Relaxed structures: Fm-3m Fe3Si(110) on F-43m SiGe(110)

1 cell of Fe3Si(110) on 1 of SiGe(110), with [1-10] along [1-10]; the film is strained by −1.4% and −1.4% in the plane and +1.5% along its normal. The learned potential PET-MAD placed the film on the substrate, for up to three pairs of terminations. DFT then relaxed up to 6 Å on each side of the interface, with the rest of the substrate held and the rest of the film rigid, and the same atoms of each slab alone.

The interface (18 Fe, 12 Ge, 2 H and 18 Si atoms), relaxed in r2SCAN+rVV10:
50
Lattice="3.9106 0 0 0 5.5305 0 0 0 48" pbc="T T F"
H 0.014 0.519 6.619
H 1.962 3.64 6.589
Si 0.007 1.399 7.826
Ge 1.963 2.748 7.841
Ge 0.007 0.002 9.761
Si 1.961 4.153 9.761
Si 0.003 1.384 11.714
Ge 1.959 2.767 11.716
Ge 0 0 13.67
Si 1.955 4.148 13.67
Si 0 1.383 15.625
Ge 1.955 2.765 15.625
Ge 0 0 17.58
Si 1.955 4.148 17.58
Si 0 1.383 19.536
Ge 1.955 2.765 19.536
Ge 0 0 21.491
Si 1.955 4.148 21.491
Si 0 1.383 23.446
Ge 1.955 2.765 23.446
Si 1.951 4.141 25.413
Ge 3.906 5.524 25.407
Si 3.902 1.377 27.362
Ge 1.946 2.758 27.377
Ge 3.898 5.513 29.297
Si 1.942 3.913 29.463
Fe 1.938 0.008 31.205
Fe 1.938 2.58 31.314
Fe 3.894 3.975 31.278
Si 3.894 1.321 31.441
Fe 1.936 1.257 33.344
Fe 3.892 2.71 33.349
Si 1.936 4.072 33.288
Fe 3.892 5.402 33.318
Si 3.89 1.283 35.301
Fe 1.935 2.662 35.315
Fe 3.89 4.051 35.337
Fe 1.935 5.437 35.326
Fe 1.934 1.286 37.323
Fe 3.89 2.668 37.323
Si 1.934 4.051 37.323
Fe 3.89 5.434 37.323
Si 3.89 1.286 39.336
Fe 1.934 2.668 39.336
Fe 3.89 4.051 39.336
Fe 1.934 5.434 39.336
Fe 1.934 1.286 41.349
Fe 3.89 2.668 41.349
Si 1.934 4.051 41.349
Fe 3.89 5.434 41.349

The strained slab of Fm-3m Fe3Si(110) alone (18 Fe and 6 Si atoms), relaxed in r2SCAN+rVV10:
24
Lattice="3.9106 0 0 0 5.5305 0 0 0 24" pbc="T T F"
Fe 1.931 2.638 6.895
Fe 1.931 5.445 6.895
Si 3.886 1.276 6.993
Fe 3.886 4.041 7.05
Fe 1.931 1.276 8.983
Fe 3.886 2.667 8.985
Si 1.931 4.041 8.989
Fe 3.886 5.415 8.985
Si 3.886 1.276 10.978
Fe 1.931 2.651 10.991
Fe 3.886 4.041 11
Fe 1.931 5.432 10.991
Fe 1.931 1.276 13.007
Fe 3.886 2.659 13.007
Si 1.931 4.041 13.007
Fe 3.886 5.424 13.007
Si 3.886 1.276 15.02
Fe 1.931 2.659 15.02
Fe 3.886 4.041 15.02
Fe 1.931 5.424 15.02
Fe 1.931 1.276 17.033
Fe 3.886 2.659 17.033
Si 1.931 4.041 17.033
Fe 3.886 5.424 17.033
